Relaxed structures from a DFT study of gaseous Ge(vinyl)4; name: tetravinylgermane

They can include metastable forms and fragments. An ion may have rearranged or come apart. Learned potentials proposed many of the starting structures.

The neutral form of Ge(vinyl)4 (8 C, 1 Ge and 12 H atoms, singlet), relaxed in ωB97X-D3(BJ):
21
pbc="F F F"
Ge -0.358 -0.001 -0.121
C -0.034 -1.946 1.986
C -0.731 -1.612 0.896
H -0.239 -2.861 2.555
H 0.779 -1.312 2.361
H -1.534 -2.28 0.559
C 1.244 -1.675 -1.847
C 0.646 -0.487 -1.711
H 1.185 -2.438 -1.061
H 1.817 -1.942 -2.744
H 0.731 0.247 -2.522
C -2.19 2.199 -0.507
C -2.014 0.879 -0.622
H -1.402 2.851 -0.111
H -3.123 2.693 -0.803
H -2.834 0.273 -1.029
C 2.001 1.433 0.721
C 0.705 1.21 0.959
H 2.521 0.945 -0.112
H 2.603 2.107 1.344
H 0.228 1.716 1.808

The cation of Ge(vinyl)4 (8 C, 1 Ge and 12 H atoms, charge +1, doublet), relaxed in ωB97X-D3(BJ):
21
pbc="F F F"
Ge 0.174 -0.181 0.29
C -0.443 -1.857 2.456
C -0.631 -1.666 1.143
H -0.86 -2.73 2.971
H 0.136 -1.163 3.076
H -1.202 -2.383 0.545
C 0.342 -1.265 -2.476
C 0.145 -0.052 -1.677
H 1.302 -1.456 -2.958
H -0.442 -2.025 -2.537
H 0.786 0.797 -1.957
C -1.581 1.492 -0.668
C -1.269 0.362 -1.354
H -2.607 1.677 -0.337
H -0.848 2.288 -0.501
H -2.051 -0.388 -1.525
C 2.107 1.825 0.773
C 1.072 1.159 1.3
H 2.453 1.662 -0.254
H 2.662 2.567 1.358
H 0.758 1.336 2.334
